Relaxed structures from a DFT study of these cases:
- the reaction Sn* + H(Me2amd)(g) → Sn(Me2amd)* + H* (on O) (Me2amd = N,N'-dimethylacetamidinate) at a top Sn atom (originally bonded to 5 O) on bare rutile SnO2(110)
- a top Sn atom (originally bonded to 5 O) carrying 1 Me2amd (the surface has 1 H on its O atoms; Me2amd = N,N'-dimethylacetamidinate) on bare rutile SnO2(110)

They can include metastable forms and reference structures, such as a clean host or a free molecule. Learned potentials proposed many of the starting structures, and made any amorphous part.

A slab (C4H10N2O96Sn48), relaxed in r2SCAN+rVV10 with the first 72 atoms held:
160
Lattice="11.7086 0 0 4.0184 10.9974 0 0 0 32.5" pbc="T T F"
O 7.163 0.916 6
O 9.784 2.749 6
O 12.405 4.582 6
O 3.318 6.415 6
O 5.939 8.248 6
O 8.56 10.081 6
Sn 5.852 0 7.164
Sn 8.473 1.833 7.164
Sn 11.095 3.666 7.164
Sn 13.716 5.498 7.164
Sn 4.628 7.331 7.164
Sn 7.25 9.164 7.164
O 9.682 0.104 7.285
O 4.644 1.728 7.286
O 12.303 1.937 7.285
O 7.265 3.561 7.286
O 3.216 3.77 7.285
O 9.886 5.394 7.286
O 5.837 5.603 7.285
O 12.507 7.226 7.286
O 8.458 7.436 7.285
O 3.42 9.059 7.286
O 11.079 9.269 7.285
O 6.041 10.892 7.286
Sn 11.706 0 7.57
Sn 2.619 1.833 7.57
Sn 5.24 3.666 7.57
Sn 7.861 5.498 7.57
Sn 10.482 7.331 7.57
Sn 13.104 9.164 7.57
O 7.163 0.916 8.616
O 9.784 2.749 8.616
O 12.405 4.582 8.616
O 3.318 6.415 8.616
O 5.939 8.248 8.616
O 8.56 10.08 8.616
O 11.706 0 9.556
O 2.619 1.833 9.556
O 5.24 3.666 9.556
O 7.861 5.499 9.556
O 10.482 7.332 9.556
O 13.103 9.165 9.556
Sn 7.163 0.916 10.634
Sn 9.784 2.749 10.634
Sn 12.405 4.582 10.634
Sn 3.317 6.415 10.634
Sn 5.939 8.248 10.634
Sn 8.56 10.081 10.634
O 9.226 0.756 10.745
O 5.099 1.077 10.744
O 11.847 2.589 10.745
O 7.72 2.91 10.744
O 2.76 4.421 10.745
O 10.341 4.743 10.744
O 5.381 6.254 10.745
O 12.962 6.576 10.744
O 8.002 8.087 10.745
O 3.875 8.409 10.744
O 10.623 9.92 10.745
O 6.496 10.242 10.744
Sn 1.308 0.916 10.898
Sn 3.929 2.749 10.898
Sn 6.551 4.582 10.898
Sn 9.172 6.415 10.898
Sn 11.793 8.248 10.898
Sn 14.414 10.081 10.898
O 11.706 0 12.166
O 2.619 1.833 12.166
O 5.24 3.666 12.166
O 7.861 5.498 12.166
O 10.482 7.331 12.166
O 13.104 9.164 12.166
O 7.152 0.927 12.716
O 9.806 2.757 12.718
O 12.431 4.593 12.745
O 3.297 6.394 12.747
O 5.913 8.249 12.719
O 8.552 10.094 12.715
Sn 5.851 0.002 13.984
Sn 8.479 1.839 13.968
Sn 11.113 3.682 14.008
Sn 4.607 7.318 14.014
Sn 7.241 9.161 13.966
O 9.638 0.165 14.108
O 7.314 3.509 14.119
Sn 13.714 5.502 14.105
O 5.808 5.659 14.129
O 8.411 7.496 14.115
O 3.449 9.009 14.145
O 11.033 9.333 14.121
O 4.677 1.671 14.16
Sn 2.617 1.83 14.244
O 12.273 1.983 14.164
Sn 5.251 3.674 14.222
O 3.184 3.807 14.188
O 9.92 5.347 14.151
Sn 7.863 5.504 14.247
O 12.535 7.184 14.167
Sn 10.475 7.338 14.245
Sn 13.097 9.17 14.248
O 6.077 10.84 14.154
Sn 15.714 10.994 14.222
O 7.161 0.922 15.328
O 9.779 2.728 15.313
O 5.953 8.263 15.317
O 8.555 10.08 15.321
O 12.378 4.545 15.384
O 3.364 6.422 15.392
O 5.342 3.637 16.229
O 15.683 10.989 16.238
O 2.645 1.754 16.307
O 7.854 5.518 16.27
O 10.39 7.421 16.258
O 13.051 9.273 16.261
O 12.967 6.581 17.233
Sn 7.156 0.925 17.309
Sn 9.78 2.746 17.287
O 2.746 4.41 17.332
Sn 5.932 8.26 17.292
Sn 8.566 10.075 17.297
Sn 12.409 4.625 17.447
O 10.335 4.67 17.535
Sn 3.293 6.401 17.465
O 9.181 0.814 17.639
Sn 1.238 0.887 17.6
O 5.105 1.036 17.61
O 11.803 2.615 17.593
Sn 3.979 2.812 17.557
O 7.75 2.858 17.619
O 5.376 6.329 17.581
O 7.95 8.162 17.647
O 3.933 8.393 17.555
O 10.579 9.993 17.647
O 6.537 10.225 17.617
Sn 6.565 4.615 17.722
Sn 9.174 6.413 17.7
Sn 11.804 8.228 17.66
Sn 14.397 10.065 17.716
O 5.199 3.688 18.847
O 0.006 0.008 18.873
O 2.617 1.859 18.895
O 7.879 5.507 18.907
O 10.533 7.278 18.868
O 13.117 9.102 18.883
H 2.24 2.448 19.561
N 12.68 4.883 19.573
N 2.893 6.268 19.573
H 11.206 3.456 19.922
H 4.806 6.985 19.937
C 13.494 5.792 20.138
C 11.547 4.392 20.364
H 10.711 5.099 20.372
C 3.816 7.06 20.387
H 3.521 8.113 20.432
H 11.841 4.167 21.389
H 3.906 6.657 21.395
C 13.109 6.313 21.5
H 12.03 6.444 21.535
H 13.57 7.276 21.687
H 13.396 5.624 22.298

A slab (C4H10N2O96Sn48), relaxed in r2SCAN+rVV10 with the first 72 atoms held:
160
Lattice="11.7086 0 0 4.0184 10.9974 0 0 0 32.5" pbc="T T F"
O 7.163 0.916 6
O 9.784 2.749 6
O 12.405 4.582 6
O 3.318 6.415 6
O 5.939 8.248 6
O 8.56 10.081 6
Sn 5.852 0 7.164
Sn 8.473 1.833 7.164
Sn 11.095 3.666 7.164
Sn 13.716 5.498 7.164
Sn 4.628 7.331 7.164
Sn 7.25 9.164 7.164
O 9.682 0.104 7.285
O 4.644 1.728 7.286
O 12.303 1.937 7.285
O 7.265 3.561 7.286
O 3.216 3.77 7.285
O 9.886 5.394 7.286
O 5.837 5.603 7.285
O 12.507 7.226 7.286
O 8.458 7.436 7.285
O 3.42 9.059 7.286
O 11.079 9.269 7.285
O 6.041 10.892 7.286
Sn 11.706 0 7.57
Sn 2.619 1.833 7.57
Sn 5.24 3.666 7.57
Sn 7.861 5.498 7.57
Sn 10.482 7.331 7.57
Sn 13.104 9.164 7.57
O 7.163 0.916 8.616
O 9.784 2.749 8.616
O 12.405 4.582 8.616
O 3.318 6.415 8.616
O 5.939 8.248 8.616
O 8.56 10.08 8.616
O 11.706 0 9.556
O 2.619 1.833 9.556
O 5.24 3.666 9.556
O 7.861 5.499 9.556
O 10.482 7.332 9.556
O 13.103 9.165 9.556
Sn 7.163 0.916 10.634
Sn 9.784 2.749 10.634
Sn 12.405 4.582 10.634
Sn 3.317 6.415 10.634
Sn 5.939 8.248 10.634
Sn 8.56 10.081 10.634
O 9.226 0.756 10.745
O 5.099 1.077 10.744
O 11.847 2.589 10.745
O 7.72 2.91 10.744
O 2.76 4.421 10.745
O 10.341 4.743 10.744
O 5.381 6.254 10.745
O 12.962 6.576 10.744
O 8.002 8.087 10.745
O 3.875 8.409 10.744
O 10.623 9.92 10.745
O 6.496 10.242 10.744
Sn 1.308 0.916 10.898
Sn 3.929 2.749 10.898
Sn 6.551 4.582 10.898
Sn 9.172 6.415 10.898
Sn 11.793 8.248 10.898
Sn 14.414 10.081 10.898
O 11.706 0 12.166
O 2.619 1.833 12.166
O 5.24 3.666 12.166
O 7.861 5.498 12.166
O 10.482 7.331 12.166
O 13.104 9.164 12.166
O 7.171 0.939 12.718
O 9.812 2.76 12.746
O 12.387 4.56 12.745
O 3.303 6.396 12.718
O 5.933 8.261 12.716
O 8.551 10.092 12.715
Sn 5.859 0.006 13.965
Sn 8.493 1.848 14.012
Sn 13.693 5.486 14.01
Sn 4.621 7.328 13.967
Sn 7.248 9.165 13.984
O 9.64 0.151 14.133
O 7.302 3.515 14.142
Sn 11.093 3.667 14.105
O 5.796 5.665 14.111
O 12.54 7.179 14.15
O 8.414 7.5 14.123
O 3.452 8.994 14.117
O 11.039 9.332 14.118
O 4.682 1.675 14.152
Sn 2.623 1.833 14.242
O 12.279 1.978 14.189
Sn 5.247 3.674 14.222
O 3.182 3.814 14.167
O 9.918 5.352 14.168
Sn 10.48 7.339 14.247
Sn 13.098 9.164 14.247
O 6.083 10.84 14.159
Sn 15.715 10.988 14.221
Sn 7.86 5.505 14.25
O 7.143 0.909 15.314
O 3.339 6.412 15.313
O 5.934 8.251 15.328
O 8.563 10.085 15.321
O 9.758 2.715 15.391
O 12.445 4.6 15.387
O 5.264 3.701 16.238
O 4.013 10.882 16.228
O 2.691 1.776 16.304
O 7.787 5.578 16.264
O 10.434 7.438 16.26
O 13.09 9.174 16.269
Sn 7.157 0.92 17.288
O 11.866 2.593 17.3
O 10.338 4.733 17.279
Sn 3.328 6.411 17.287
Sn 5.935 8.255 17.309
Sn 8.565 10.071 17.297
Sn 1.235 0.891 17.55
Sn 9.806 2.763 17.464
Sn 12.365 4.59 17.451
O 13.035 6.552 17.53
O 9.159 0.782 17.577
O 5.103 1.029 17.62
Sn 3.984 2.802 17.598
O 7.717 2.846 17.555
O 2.753 4.472 17.601
O 5.346 6.314 17.635
O 7.95 8.154 17.648
O 3.917 8.359 17.624
O 10.574 9.991 17.643
O 6.533 10.221 17.614
Sn 6.575 4.59 17.719
Sn 9.189 6.396 17.676
Sn 11.796 8.243 17.701
Sn 14.381 10.076 17.719
O 11.696 0.057 18.846
O 2.589 1.851 18.896
O 5.233 3.653 18.872
O 7.91 5.466 18.887
O 10.521 7.269 18.87
O 13.099 9.144 18.906
H 2.145 2.452 19.509
N 10.157 2.954 19.581
N 12.112 4.302 19.577
H 8.254 2.155 19.836
H 13.312 5.995 19.794
C 11.169 3.563 20.187
C 9.184 2.224 20.396
C 12.947 5.177 20.412
H 9.532 1.212 20.626
H 2.105 4.659 20.839
H 12.371 5.642 21.211
H 8.943 2.756 21.314
C 11.284 3.398 21.684
H 11.001 2.389 21.972
H 12.296 3.58 22.027
H 10.62 4.096 22.201

A slab (C4H10N2O96Sn48), relaxed in r2SCAN+rVV10 with the first 72 atoms held:
160
Lattice="11.7086 0 0 4.0184 10.9974 0 0 0 32.5" pbc="T T F"
O 7.163 0.916 6
O 9.784 2.749 6
O 12.405 4.582 6
O 3.318 6.415 6
O 5.939 8.248 6
O 8.56 10.081 6
Sn 5.852 0 7.164
Sn 8.473 1.833 7.164
Sn 11.095 3.666 7.164
Sn 13.716 5.498 7.164
Sn 4.628 7.331 7.164
Sn 7.25 9.164 7.164
O 9.682 0.104 7.285
O 4.644 1.728 7.286
O 12.303 1.937 7.285
O 7.265 3.561 7.286
O 3.216 3.77 7.285
O 9.886 5.394 7.286
O 5.837 5.603 7.285
O 12.507 7.226 7.286
O 8.458 7.436 7.285
O 3.42 9.059 7.286
O 11.079 9.269 7.285
O 6.041 10.892 7.286
Sn 11.706 0 7.57
Sn 2.619 1.833 7.57
Sn 5.24 3.666 7.57
Sn 7.861 5.498 7.57
Sn 10.482 7.331 7.57
Sn 13.104 9.164 7.57
O 7.163 0.916 8.616
O 9.784 2.749 8.616
O 12.405 4.582 8.616
O 3.318 6.415 8.616
O 5.939 8.248 8.616
O 8.56 10.08 8.616
O 11.706 0 9.556
O 2.619 1.833 9.556
O 5.24 3.666 9.556
O 7.861 5.499 9.556
O 10.482 7.332 9.556
O 13.103 9.165 9.556
Sn 7.163 0.916 10.634
Sn 9.784 2.749 10.634
Sn 12.405 4.582 10.634
Sn 3.317 6.415 10.634
Sn 5.939 8.248 10.634
Sn 8.56 10.081 10.634
O 9.226 0.756 10.745
O 5.099 1.077 10.744
O 11.847 2.589 10.745
O 7.72 2.91 10.744
O 2.76 4.421 10.745
O 10.341 4.743 10.744
O 5.381 6.254 10.745
O 12.962 6.576 10.744
O 8.002 8.087 10.745
O 3.875 8.409 10.744
O 10.623 9.92 10.745
O 6.496 10.242 10.744
Sn 1.308 0.916 10.898
Sn 3.929 2.749 10.898
Sn 6.551 4.582 10.898
Sn 9.172 6.415 10.898
Sn 11.793 8.248 10.898
Sn 14.414 10.081 10.898
O 11.706 0 12.166
O 2.619 1.833 12.166
O 5.24 3.666 12.166
O 7.861 5.498 12.166
O 10.482 7.331 12.166
O 13.104 9.164 12.166
O 7.169 0.906 12.716
O 9.808 2.752 12.717
O 12.434 4.589 12.746
O 3.289 6.409 12.747
O 5.915 8.245 12.718
O 8.554 10.089 12.716
Sn 5.852 0 13.988
Sn 8.48 1.837 13.964
Sn 11.116 3.681 14.008
Sn 4.608 7.314 14.009
Sn 7.243 9.16 13.964
O 9.651 0.163 14.148
O 4.692 1.67 14.118
O 7.312 3.503 14.121
O 9.919 5.343 14.143
Sn 13.716 5.499 14.113
O 5.805 5.654 14.144
O 8.41 7.493 14.123
O 11.03 9.327 14.122
O 6.071 10.833 14.149
Sn 11.706 0 14.241
Sn 2.629 1.835 14.222
O 12.268 1.976 14.175
O 3.19 3.819 14.16
Sn 7.862 5.497 14.244
O 12.533 7.179 14.157
Sn 10.474 7.331 14.248
O 3.455 9.019 14.176
Sn 13.095 9.162 14.222
Sn 5.249 3.665 14.25
O 7.171 0.914 15.327
O 9.773 2.734 15.306
O 5.948 8.265 15.307
O 8.548 10.084 15.33
O 12.374 4.545 15.39
O 3.355 6.449 15.395
O 2.698 1.756 16.229
O 13.034 9.236 16.229
O 5.323 3.6 16.265
O 7.862 5.497 16.266
O 10.399 7.394 16.262
O 15.725 10.996 16.318
Sn 7.167 0.904 17.307
Sn 9.778 2.753 17.275
O 2.757 4.416 17.296
O 12.967 6.577 17.255
Sn 5.953 8.233 17.274
Sn 8.559 10.088 17.311
Sn 12.431 4.599 17.462
Sn 3.293 6.393 17.47
O 9.214 0.794 17.614
Sn 1.362 0.968 17.589
O 5.139 1.021 17.633
O 11.784 2.586 17.568
O 7.764 2.831 17.636
O 10.35 4.665 17.554
O 5.373 6.323 17.554
O 7.967 8.16 17.633
O 3.954 8.412 17.614
O 10.59 9.968 17.628
Sn 14.364 10.028 17.594
O 6.509 10.191 17.647
Sn 3.939 2.786 17.69
Sn 6.555 4.59 17.706
Sn 9.175 6.398 17.703
Sn 11.79 8.204 17.676
O 11.664 0.066 18.91
O 2.595 1.851 18.852
O 5.223 3.709 18.887
O 7.862 5.503 18.893
O 10.515 7.278 18.884
O 13.138 9.121 18.853
N 12.682 4.894 19.571
N 2.934 6.223 19.574
H 4.291 10.619 19.702
H 11.275 3.399 19.876
H 4.866 6.919 19.879
C 13.558 5.708 20.161
C 11.616 4.304 20.377
C 3.911 6.918 20.405
H 10.767 4.985 20.491
H 3.611 7.952 20.608
H 4.084 6.398 21.347
H 11.977 3.995 21.358
C 13.296 6.08 21.599
H 12.225 6.158 21.769
H 13.744 7.038 21.836
H 1.99 5.33 22.285
